Relaxed surfaces of YN2ZrTa (P4/nmm)

Miller indices refer to the conventional cell with roughly a = 3.4 Å, c = 12.7 Å. A slab's termination, or an adsorbate's site, needn't be the most stable one. Unless it was free, the lattice is the bulk crystal's, which may come from another functional.

A (001) slab (4 N, 2 Ta, 2 Y and 2 Zr atoms), relaxed in RPBE:
10
Lattice="3.4146 0 0 0 3.4146 0 0 0 25.5551" pbc="T T F"
Y 2.561 2.561 7.701
N 0.854 0.854 7.76
Zr 0.854 0.854 10.045
N 2.561 2.561 9.96
Ta 2.561 2.561 12.118
Ta 0.854 0.854 13.437
Zr 2.561 2.561 15.51
N 0.854 0.854 15.595
N 2.561 2.561 17.795
Y 0.854 0.854 17.854

A (001) slab with CO added as an adsorbate (1 C, 16 N, 1 O, 8 Ta, 8 Y and 8 Zr atoms), relaxed in RPBE with the first 20 atoms held:
42
Lattice="6.8292 0 0 0 6.8292 0 0 0 25.5551" pbc="T T F"
N 0.854 0.854 6.51
N 4.268 0.854 6.51
Y 2.561 2.561 6.451
Y 5.976 2.561 6.451
N 0.854 4.268 6.51
N 4.268 4.268 6.51
Y 2.561 5.976 6.451
Y 5.976 5.976 6.451
N 2.561 2.561 8.71
N 5.976 2.561 8.71
N 2.561 5.976 8.71
N 5.976 5.976 8.71
Zr 0.854 0.854 8.795
Zr 4.268 0.854 8.795
Zr 0.854 4.268 8.795
Zr 4.268 4.268 8.795
Ta 2.561 2.561 10.868
Ta 5.976 2.561 10.868
Ta 2.561 5.976 10.868
Ta 5.976 5.976 10.868
Ta 0.849 0.859 12.183
Ta 4.273 0.859 12.183
Ta 0.851 4.264 12.185
Ta 4.271 4.264 12.185
Zr 2.561 2.554 14.197
Zr 5.976 5.971 14.234
N 0.837 0.853 14.336
N 4.285 0.853 14.336
Zr 5.976 2.573 14.298
Zr 2.561 5.963 14.268
N 0.845 4.288 14.352
N 4.277 4.288 14.352
N 2.561 2.553 16.377
N 2.561 6.016 16.421
N 5.976 2.584 16.524
Y 0.839 0.803 16.639
Y 4.283 0.803 16.639
N 5.976 5.954 16.592
Y 0.845 4.303 16.694
Y 4.277 4.303 16.694
C 2.561 2.424 17.752
O 2.561 3.6 18.401

A (001) slab with CO added as an adsorbate (1 C, 16 N, 1 O, 8 Ta, 8 Y and 8 Zr atoms), relaxed in RPBE with the first 20 atoms held:
42
Lattice="6.8292 0 0 0 6.8292 0 0 0 25.5551" pbc="T T F"
N 0.854 0.854 6.51
N 4.268 0.854 6.51
Y 2.561 2.561 6.451
Y 5.976 2.561 6.451
N 0.854 4.268 6.51
N 4.268 4.268 6.51
Y 2.561 5.976 6.451
Y 5.976 5.976 6.451
N 2.561 2.561 8.71
N 5.976 2.561 8.71
N 2.561 5.976 8.71
N 5.976 5.976 8.71
Zr 0.854 0.854 8.795
Zr 4.268 0.854 8.795
Zr 0.854 4.268 8.795
Zr 4.268 4.268 8.795
Ta 2.561 2.561 10.868
Ta 5.976 2.561 10.868
Ta 2.561 5.976 10.868
Ta 5.976 5.976 10.868
Ta 0.854 0.854 12.177
Ta 4.268 0.853 12.178
Ta 0.854 4.268 12.178
Ta 4.268 4.268 12.182
N 0.854 0.853 14.32
N 4.268 0.854 14.34
Zr 2.554 2.554 14.266
Zr 5.982 2.554 14.266
N 0.854 4.269 14.34
N 4.268 4.267 14.328
Zr 2.553 5.983 14.266
Zr 5.984 5.983 14.266
N 2.571 2.571 16.512
N 5.965 2.571 16.512
N 2.573 5.964 16.51
N 5.964 5.964 16.51
Y 0.854 0.854 16.648
Y 4.268 0.854 16.607
Y 0.854 4.269 16.607
Y 4.268 4.268 16.588
C 0.854 0.666 19.28
O 0.854 0.517 20.426
